Relaxed surfaces of YbCo2Al9 (P6/mmm)

Miller indices refer to the conventional cell with roughly a = 7.8 Å, c = 3.9 Å. A slab's termination, or an adsorbate's site, needn't be the most stable one. Unless it was free, the lattice is the bulk crystal's, which may come from another functional.

A (10-10) slab (36 Al, 8 Co and 4 Yb atoms), relaxed in r2SCAN:
48
Lattice="3.8259 0 0 0 15.6202 0 0 0 28.7675" pbc="T T F"
Al 0 3.21 7.482
Yb 0 0.093 8.405
Al 1.913 5.204 9.138
Al 1.913 10.436 9.13
Al 1.913 13.132 9.055
Al 1.913 2.461 9.188
Co 0 3.896 9.774
Co 0 11.77 9.773
Al 1.913 7.827 10.4
Al 1.913 0.041 10.69
Al 0 5.899 10.923
Al 0 9.766 10.886
Al 0 13.65 11.035
Al 0 2.063 11.149
Al 1.913 11.744 11.517
Al 1.913 3.96 11.568
Co 0 0.017 12.146
Co 0 7.842 12.111
Al 1.913 6.445 12.904
Al 1.913 9.253 12.884
Al 1.913 1.471 13.013
Al 1.913 14.174 12.982
Yb 0 4.092 14.384
Al 0 7.853 14.384
Yb 0 11.644 14.384
Al 0 15.604 14.384
Al 1.913 1.471 15.754
Al 1.913 14.174 15.785
Al 1.913 6.445 15.864
Al 1.913 9.253 15.884
Co 0 0.017 16.622
Co 0 7.842 16.657
Al 1.913 3.96 17.2
Al 1.913 11.744 17.25
Al 0 2.063 17.619
Al 0 13.65 17.733
Al 0 5.899 17.844
Al 0 9.766 17.881
Al 1.913 0.041 18.077
Al 1.913 7.827 18.367
Co 0 3.896 18.993
Co 0 11.77 18.995
Al 1.913 2.461 19.58
Al 1.913 5.204 19.63
Al 1.913 10.436 19.638
Al 1.913 13.132 19.712
Yb 0 0.093 20.362
Al 0 3.21 21.285

A (10-10) slab (18 Al, 4 Co and 2 Yb atoms), relaxed in r2SCAN with the first 10 atoms held:
24
Lattice="3.8259 0 0 0 7.8101 0 0 0 27.3303" pbc="T T F"
Al 1.913 2.489 11.509
Al 1.913 5.321 11.509
Yb 0 0 12.947
Al 0 3.905 12.947
Al 1.913 2.489 14.384
Al 1.913 5.321 14.384
Co 0 3.905 15.201
Al 1.913 0 15.821
Al 0 1.953 16.328
Al 0 5.858 16.328
Al 1.913 1.327 7.748
Al 1.913 6.484 7.748
Co 0 0 8.413
Al 1.913 3.905 9.021
Al 0 1.973 9.534
Al 0 5.837 9.534
Al 1.913 0 10.158
Co 0 3.905 10.709
Al 1.913 3.905 16.726
Co 0 0 17.488
Al 1.913 1.389 18.327
Al 1.913 6.421 18.327
Yb 0 3.905 19.055
Al 0 0 19.859

A (10-11) slab (72 Al, 16 Co and 8 Yb atoms), relaxed in r2SCAN:
96
Lattice="7.8101 0 0 0 15.5417 0 0 0 28.5603" pbc="T T F"
Al 3.905 0.339 7.692
Yb 0 0.379 8.156
Al 0 3.577 8.417
Al 3.905 11.456 8.563
Al 2.442 2.393 8.709
Al 5.368 2.393 8.709
Co 3.905 13.821 8.743
Co 0 5.917 8.908
Al 1.773 12.928 8.91
Al 6.037 12.928 8.91
Al 2.112 5.077 9.039
Al 5.698 5.077 9.039
Al 1.601 10.212 9.021
Al 6.209 10.212 9.021
Co 0 11.746 9.837
Co 3.905 3.948 9.891
Al 1.419 7.601 9.893
Al 6.391 7.601 9.893
Al 2.502 15.357 10.023
Al 5.308 15.357 10.023
Al 3.905 6.252 10.695
Al 0 14.042 10.707
Al 3.905 1.979 11.004
Al 0 9.731 11.035
Al 3.905 13.1 11.068
Al 0 5.315 11.157
Yb 3.905 9.332 11.188
Yb 0 1.757 11.274
Al 1.47 11.876 11.814
Al 6.34 11.876 11.814
Al 2.465 4.126 11.902
Al 5.345 4.126 11.902
Co 0 7.71 12.047
Co 3.905 15.53 12.091
Al 1.98 6.755 12.538
Al 5.83 6.755 12.538
Al 1.996 14.449 12.603
Al 5.814 14.449 12.603
Co 0 13.517 13.134
Co 3.905 5.749 13.19
Al 2.491 1.596 13.363
Al 5.319 1.596 13.363
Al 1.421 9.349 13.356
Al 6.389 9.349 13.356
Al 0 0.301 14.049
Al 3.905 8.099 14.102
Al 0 11.524 14.234
Yb 3.905 11.563 14.218
Yb 0 3.743 14.342
Al 3.905 3.782 14.326
Al 0 7.206 14.459
Al 3.905 15.004 14.512
Al 2.484 5.957 15.205
Al 5.326 5.957 15.205
Al 1.414 13.71 15.197
Al 6.396 13.71 15.197
Co 3.905 1.789 15.427
Co 0 9.557 15.37
Al 1.909 0.857 15.957
Al 5.901 0.857 15.957
Al 1.925 8.55 16.022
Al 5.885 8.55 16.022
Co 3.905 7.595 16.514
Co 0 15.317 16.469
Al 2.435 3.429 16.746
Al 5.375 3.429 16.746
Al 1.44 11.179 16.659
Al 6.37 11.179 16.659
Yb 3.905 13.549 17.286
Yb 0 5.973 17.373
Al 3.905 9.99 17.403
Al 0 2.206 17.492
Al 3.905 5.575 17.526
Al 0 13.326 17.556
Al 3.905 1.263 17.853
Al 0 9.053 17.866
Al 1.403 15.491 18.537
Al 6.407 15.491 18.537
Co 3.905 3.56 18.723
Al 2.486 7.704 18.667
Al 5.324 7.704 18.667
Co 0 11.358 18.669
Al 2.304 5.093 19.539
Al 5.506 5.093 19.539
Al 1.793 10.228 19.521
Al 6.017 10.228 19.521
Al 2.132 2.377 19.65
Al 5.678 2.377 19.65
Co 3.905 9.389 19.653
Co 0 1.485 19.817
Al 1.463 12.912 19.851
Al 6.347 12.912 19.851
Al 0 3.849 19.998
Al 3.905 11.728 20.143
Yb 3.905 14.927 20.405
Al 0 14.967 20.868

A (20-21) slab (45 Al, 10 Co and 5 Yb atoms), relaxed in r2SCAN:
60
Lattice="7.8101 0 0 3.905 10.2127 0 0 0 27.1487" pbc="T T F"
Co 7.81 2.966 7.738
Al 7.81 0.581 8.088
Al 2.108 2.229 8.166
Al 5.702 2.229 8.166
Al 6.47 4.867 8.284
Al 9.15 4.867 8.284
Al 7.81 7.511 8.412
Al 6.36 9.776 8.749
Al 9.26 9.776 8.749
Yb 3.905 7.329 8.896
Co 3.905 1.486 9.345
Al 3.905 3.995 9.331
Al 7.81 3.196 10.092
Co 7.81 5.899 10.116
Al 6.423 7.827 10.842
Al 9.197 7.827 10.842
Al 5.875 5.063 10.97
Al 9.745 5.063 10.97
Al 3.905 0.006 11.057
Al 2.475 2.365 11.169
Al 5.336 2.365 11.169
Yb 3.905 10.052 11.372
Co 3.905 4.345 11.854
Al 3.905 6.82 11.946
Al 7.81 6.186 12.602
Co 7.81 8.724 12.763
Al 2.489 0.506 13.427
Al 5.321 0.506 13.427
Al 3.905 2.867 13.574
Yb 7.81 2.867 13.574
Al 5.858 7.973 13.574
Al 9.763 7.973 13.574
Al 2.489 5.228 13.721
Al 5.321 5.228 13.721
Co 3.905 7.222 14.385
Al 3.905 9.76 14.546
Al 7.81 9.126 15.203
Co 3.905 1.388 15.295
Yb 7.81 5.894 15.777
Al 2.475 3.369 15.98
Al 5.336 3.369 15.98
Al 3.905 5.728 16.091
Al 1.935 0.67 16.179
Al 5.875 0.67 16.179
Al 5.292 8.118 16.306
Al 10.328 8.118 16.306
Co 3.905 10.047 17.032
Al 7.81 2.537 17.056
Al 3.905 1.739 17.818
Co 3.905 4.247 17.804
Yb 7.81 8.617 18.253
Al 2.455 6.17 18.399
Al 5.355 6.17 18.399
Al 3.905 8.435 18.737
Al 1.34 0.866 18.865
Al 6.47 0.866 18.865
Al 2.108 3.504 18.982
Al 5.702 3.504 18.982
Al 7.81 5.152 19.061
Co 7.81 2.767 19.411

A (11-20) slab (27 Al, 6 Co and 3 Yb atoms), relaxed in r2SCAN:
36
Lattice="3.8259 0 0 0 13.5275 0 0 0 26.9551" pbc="T T F"
Al 0 2.72 7.829
Al 1.913 5.244 8.256
Al 1.913 8.257 8.283
Al 0 6.776 9.449
Co 0 4.462 9.464
Co 0 9.071 9.503
Al 1.913 10.627 9.578
Al 1.913 2.857 9.677
Yb 0 0.155 10.063
Al 1.913 5.397 10.98
Al 1.913 8.207 11.005
Al 0 3.519 11.546
Al 0 10.13 11.517
Al 1.913 1.549 12.123
Al 1.913 12.098 12.085
Al 0 0.051 13.478
Co 0 2.322 13.478
Al 1.913 3.996 13.478
Yb 0 6.848 13.478
Al 1.913 9.647 13.478
Co 0 11.314 13.478
Al 1.913 1.549 14.832
Al 1.913 12.098 14.87
Al 0 3.519 15.41
Al 0 10.13 15.438
Al 1.913 8.207 15.95
Al 1.913 5.397 15.975
Yb 0 0.155 16.892
Al 1.913 2.857 17.278
Al 1.913 10.627 17.377
Co 0 4.462 17.491
Al 0 6.776 17.506
Co 0 9.071 17.453
Al 1.913 5.244 18.699
Al 1.913 8.257 18.673
Al 0 2.72 19.127
